Relaxed structures from a DFT study of the surface groups on fluorinated monoclinic ZrO2(-111), with 18.0 F per nm²

They can include metastable forms, forms that only their symmetry keeps from distorting, and reference structures, such as a clean host or a free molecule. Many lattices were held, and may come from another functional. Learned potentials proposed many of the starting structures, and made any amorphous part.

A slab (48 F, 48 O and 36 Zr atoms), relaxed in r2SCAN+rVV10 with the first 48 atoms held:
132
Lattice="11.9703 0 0 -4.9808 11.1149 0 0 0 21" pbc="T T F"
F -1.879 9.416 4.75
F 9.416 1.998 4.755
F 3.769 5.708 4.754
F 6.556 1.361 5.332
F 0.907 5.067 5.332
F 7.224 8.771 5.332
F 2.499 2.95 5.562
F 8.819 6.657 5.562
F 3.168 10.36 5.563
F -0.054 2.424 5.668
F 6.268 6.127 5.67
F 0.618 9.832 5.669
F 1.662 0.015 5.866
F 7.983 3.722 5.866
F 2.332 7.427 5.866
F 10.669 0.321 6.207
F 5.018 4.027 6.207
F -0.633 7.733 6.207
Zr 9.733 2.516 6.542
Zr 4.082 6.221 6.543
Zr -1.568 9.925 6.54
O 4.276 0.652 6.605
O -1.375 4.358 6.604
O 4.945 8.062 6.606
Zr 6.382 0.217 6.833
Zr 0.731 3.923 6.831
Zr 7.05 7.628 6.832
Zr 3.832 2.529 7.003
Zr -1.818 6.235 7.003
Zr 4.502 9.94 7.003
F 8.421 0.907 7.279
F 2.77 4.612 7.278
F -2.88 8.319 7.279
Zr 0.495 0.382 7.475
Zr 6.815 4.087 7.474
Zr 1.165 7.793 7.474
F 1.828 2.098 7.663
O 5.924 2.207 7.715
F 8.149 5.802 7.664
O 0.273 5.912 7.714
F 2.499 9.507 7.665
O 6.593 9.617 7.716
O -0.662 2.122 7.974
O 5.658 5.827 7.975
O 0.008 9.533 7.975
O 8.57 3.279 8.223
O 2.92 6.984 8.223
O -2.73 10.69 8.223
O 3.852 2.967 8.95
O -1.798 6.672 8.95
O 4.522 10.377 8.951
O 6.658 0.242 9.265
O 1.007 3.947 9.265
O 7.327 7.651 9.266
O 0.226 0.291 9.592
O 6.546 3.996 9.591
O 0.895 7.701 9.591
Zr 5.559 2.021 9.877
Zr -0.092 5.727 9.877
Zr 6.228 9.431 9.878
O 4.254 0.462 10.062
Zr -0.28 2.363 10.089
O -1.396 4.167 10.062
Zr 6.04 6.068 10.09
O 4.924 7.872 10.063
Zr 0.389 9.773 10.089
O 9.724 1.739 10.318
Zr 8.608 3.542 10.297
O 4.073 5.443 10.319
Zr 2.957 7.247 10.297
O -1.577 9.148 10.318
Zr -2.693 10.952 10.296
Zr 8.422 0.181 10.503
Zr 2.771 3.885 10.502
Zr -2.879 7.591 10.503
O 1.782 1.91 10.789
O 8.102 5.615 10.789
O 2.452 9.32 10.789
O 7.322 1.96 11.119
O 1.671 5.665 11.119
O -3.979 9.37 11.12
O 4.48 2.937 11.434
O -1.17 6.642 11.435
O 5.15 10.347 11.435
O -0.251 2.617 12.161
O 6.069 6.323 12.161
O 0.419 10.028 12.161
O 2.674 0.086 12.41
O 8.993 3.79 12.41
O 3.343 7.495 12.41
F 0.186 0.099 12.723
O 2.405 3.696 12.658
F 6.506 3.804 12.722
O -3.245 7.401 12.659
F 0.856 7.509 12.723
O 3.075 11.106 12.659
Zr 1.517 1.818 12.902
Zr 7.837 5.523 12.903
Zr 2.187 9.228 12.902
F 5.558 1.279 13.107
F -0.092 4.983 13.107
F 6.228 8.688 13.108
Zr 4.5 3.369 13.378
Zr -1.15 7.074 13.378
Zr 5.17 10.779 13.378
Zr 7.599 1.974 13.557
Zr 1.948 5.679 13.557
Zr -3.701 9.384 13.558
O 9.704 1.542 13.778
O 4.054 5.247 13.777
O -1.596 8.952 13.778
Zr -1.408 3.386 13.855
Zr 4.912 7.091 13.856
Zr -0.738 10.796 13.855
F 3.307 1.879 14.182
F -2.343 5.584 14.182
F 3.977 9.288 14.182
F 0.348 2.182 14.513
F 6.668 5.887 14.514
F 1.018 9.592 14.513
F 8.398 3.469 14.723
F 2.748 7.173 14.723
F -2.903 10.879 14.724
F 5.844 2.94 14.816
F 0.194 6.644 14.816
F 6.514 10.349 14.817
F 7.43 0.82 15.051
F 1.78 4.524 15.051
F 8.101 8.23 15.052
F 4.571 0.204 15.639
F -1.08 3.907 15.64
F 5.238 7.611 15.641

A slab (48 F, 48 O and 36 Zr atoms), relaxed in rev-vdW-DF2 with the first 48 atoms held:
132
Lattice="11.9703 0 0 -4.9808 11.1149 0 0 0 21" pbc="T T F"
F -1.879 9.416 4.75
F 9.416 1.998 4.755
F 3.769 5.708 4.754
F 6.556 1.361 5.332
F 0.907 5.067 5.332
F 7.224 8.771 5.332
F 2.499 2.95 5.562
F 8.819 6.657 5.562
F 3.168 10.36 5.563
F -0.054 2.424 5.668
F 6.268 6.127 5.67
F 0.618 9.832 5.669
F 1.662 0.015 5.866
F 7.983 3.722 5.866
F 2.332 7.427 5.866
F 10.669 0.321 6.207
F 5.018 4.027 6.207
F -0.633 7.733 6.207
Zr 9.733 2.516 6.542
Zr 4.082 6.221 6.543
Zr -1.568 9.925 6.54
O 4.276 0.652 6.605
O -1.375 4.358 6.604
O 4.945 8.062 6.606
Zr 6.382 0.217 6.833
Zr 0.731 3.923 6.831
Zr 7.05 7.628 6.832
Zr 3.832 2.529 7.003
Zr -1.818 6.235 7.003
Zr 4.502 9.94 7.003
F 8.421 0.907 7.279
F 2.77 4.612 7.278
F -2.88 8.319 7.279
Zr 0.495 0.382 7.475
Zr 6.815 4.087 7.474
Zr 1.165 7.793 7.474
F 1.828 2.098 7.663
O 5.924 2.207 7.715
F 8.149 5.802 7.664
O 0.273 5.912 7.714
F 2.499 9.507 7.665
O 6.593 9.617 7.716
O -0.662 2.122 7.974
O 5.658 5.827 7.975
O 0.008 9.533 7.975
O 8.57 3.279 8.223
O 2.92 6.984 8.223
O -2.73 10.69 8.223
O 3.848 2.964 8.959
O -1.802 6.67 8.96
O 4.518 10.374 8.96
O 6.656 0.24 9.272
O 1.006 3.945 9.272
O 7.326 7.649 9.272
O 0.222 0.287 9.602
O 6.542 3.992 9.601
O 0.891 7.697 9.601
Zr 5.556 2.019 9.885
Zr -0.094 5.724 9.885
Zr 6.226 9.429 9.885
O 4.247 0.46 10.078
Zr -0.282 2.362 10.102
O -1.403 4.165 10.077
Zr 6.037 6.066 10.102
O 4.916 7.87 10.077
Zr 0.387 9.772 10.102
O 9.721 1.73 10.324
Zr 8.601 3.532 10.309
O 4.07 5.435 10.324
Zr 2.951 7.237 10.309
O -1.58 9.14 10.324
Zr -2.699 10.942 10.309
Zr 8.417 0.173 10.523
Zr 2.767 3.878 10.522
Zr -2.884 7.583 10.523
O 1.779 1.904 10.804
O 8.099 5.609 10.804
O 2.448 9.314 10.804
O 7.315 1.952 11.137
O 1.665 5.657 11.137
O -3.985 9.362 11.138
O 4.474 2.925 11.457
O -1.177 6.629 11.457
O 5.143 10.334 11.457
O -0.265 2.606 12.18
O 6.055 6.311 12.18
O 0.404 10.015 12.181
O 2.665 0.076 12.441
O 8.985 3.781 12.44
O 3.334 7.486 12.44
O 2.396 3.691 12.689
O -3.255 7.396 12.689
O 3.065 11.101 12.689
F 0.176 0.082 12.759
F 6.496 3.787 12.758
F 0.846 7.492 12.758
Zr 1.504 1.812 12.92
Zr 7.823 5.516 12.92
Zr 2.173 9.222 12.92
F 5.552 1.263 13.147
F -0.098 4.968 13.147
F 6.222 8.673 13.147
Zr 4.487 3.352 13.411
Zr -1.164 7.056 13.411
Zr 5.156 10.761 13.412
Zr 7.596 1.964 13.602
Zr 1.946 5.668 13.602
Zr -3.704 9.373 13.602
O 9.702 1.532 13.808
O 4.051 5.237 13.807
O -1.599 8.942 13.808
Zr -1.419 3.379 13.905
Zr 4.901 7.083 13.905
Zr -0.749 10.789 13.905
F 3.287 1.871 14.234
F -2.364 5.576 14.234
F 3.956 9.281 14.234
F 0.351 2.183 14.551
F 6.669 5.886 14.551
F 1.02 9.592 14.551
F 8.394 3.451 14.782
F 2.744 7.156 14.781
F -2.907 10.861 14.781
F 5.816 2.941 14.875
F 0.165 6.645 14.876
F 6.485 10.35 14.876
F 7.437 0.817 15.113
F 1.787 4.522 15.113
F 8.106 8.226 15.113
F 4.546 0.17 15.709
F -1.103 3.876 15.708
F 5.217 7.581 15.708

A slab (48 F, 48 O and 36 Zr atoms), relaxed in PBEsol with the first 48 atoms held:
132
Lattice="11.9703 0 0 -4.9808 11.1149 0 0 0 21" pbc="T T F"
F -1.879 9.416 4.75
F 9.416 1.998 4.755
F 3.769 5.708 4.754
F 6.556 1.361 5.332
F 0.907 5.067 5.332
F 7.224 8.771 5.332
F 2.499 2.95 5.562
F 8.819 6.657 5.562
F 3.168 10.36 5.563
F -0.054 2.424 5.668
F 6.268 6.127 5.67
F 0.618 9.832 5.669
F 1.662 0.015 5.866
F 7.983 3.722 5.866
F 2.332 7.427 5.866
F 10.669 0.321 6.207
F 5.018 4.027 6.207
F -0.633 7.733 6.207
Zr 9.733 2.516 6.542
Zr 4.082 6.221 6.543
Zr -1.568 9.925 6.54
O 4.276 0.652 6.605
O -1.375 4.358 6.604
O 4.945 8.062 6.606
Zr 6.382 0.217 6.833
Zr 0.731 3.923 6.831
Zr 7.05 7.628 6.832
Zr 3.832 2.529 7.003
Zr -1.818 6.235 7.003
Zr 4.502 9.94 7.003
F 8.421 0.907 7.279
F 2.77 4.612 7.278
F -2.88 8.319 7.279
Zr 0.495 0.382 7.475
Zr 6.815 4.087 7.474
Zr 1.165 7.793 7.474
F 1.828 2.098 7.663
O 5.924 2.207 7.715
F 8.149 5.802 7.664
O 0.273 5.912 7.714
F 2.499 9.507 7.665
O 6.593 9.617 7.716
O -0.662 2.122 7.974
O 5.658 5.827 7.975
O 0.008 9.533 7.975
O 8.57 3.279 8.223
O 2.92 6.984 8.223
O -2.73 10.69 8.223
O 3.848 2.958 8.946
O -1.802 6.664 8.946
O 4.518 10.369 8.947
O 6.651 0.24 9.259
O 1 3.945 9.259
O 7.32 7.65 9.259
O 0.224 0.286 9.583
O 6.544 3.991 9.583
O 0.893 7.696 9.583
Zr 5.554 2.013 9.862
Zr -0.096 5.719 9.862
Zr 6.224 9.423 9.863
O 4.248 0.458 10.062
Zr -0.285 2.365 10.08
O -1.403 4.163 10.061
Zr 6.035 6.069 10.08
O 4.917 7.868 10.062
Zr 0.385 9.775 10.079
O 9.717 1.734 10.3
Zr 8.599 3.532 10.287
O 4.066 5.438 10.301
Zr 2.949 7.237 10.287
O -1.584 9.144 10.301
Zr -2.701 10.942 10.287
Zr 8.418 0.178 10.498
Zr 2.768 3.883 10.498
Zr -2.882 7.588 10.498
O 1.773 1.907 10.773
O 8.093 5.611 10.773
O 2.442 9.316 10.773
O 7.318 1.953 11.105
O 1.667 5.658 11.105
O -3.983 9.363 11.105
O 4.474 2.93 11.419
O -1.176 6.635 11.419
O 5.143 10.34 11.419
O -0.265 2.611 12.142
O 6.055 6.316 12.142
O 0.404 10.021 12.142
O 2.648 0.077 12.4
O 8.968 3.781 12.401
O 3.318 7.486 12.401
O 2.397 3.69 12.642
O -3.253 7.395 12.641
O 3.066 11.1 12.642
F 0.173 0.091 12.719
F 6.492 3.796 12.718
F 0.843 7.501 12.719
Zr 1.501 1.82 12.871
Zr 7.82 5.525 12.871
Zr 2.17 9.23 12.872
F 5.551 1.267 13.106
F -0.1 4.972 13.105
F 6.22 8.677 13.105
Zr 4.486 3.351 13.363
Zr -1.164 7.057 13.363
Zr 5.156 10.762 13.364
Zr 7.598 1.974 13.533
Zr 1.948 5.679 13.533
Zr -3.703 9.383 13.532
O 9.701 1.532 13.739
O 4.051 5.237 13.738
O -1.601 8.942 13.738
Zr -1.426 3.377 13.841
Zr 4.893 7.082 13.841
Zr -0.758 10.787 13.841
F 3.288 1.865 14.165
F -2.363 5.57 14.165
F 3.957 9.275 14.165
F 0.349 2.2 14.488
F 6.67 5.907 14.489
F 1.016 9.606 14.488
F 8.402 3.433 14.724
F 2.751 7.138 14.723
F -2.9 10.842 14.723
F 5.811 2.946 14.812
F 0.16 6.651 14.812
F 6.48 10.355 14.813
F 7.434 0.843 15.04
F 1.782 4.549 15.04
F 8.101 8.251 15.038
F 4.532 0.155 15.635
F -1.117 3.863 15.635
F 5.202 7.567 15.636
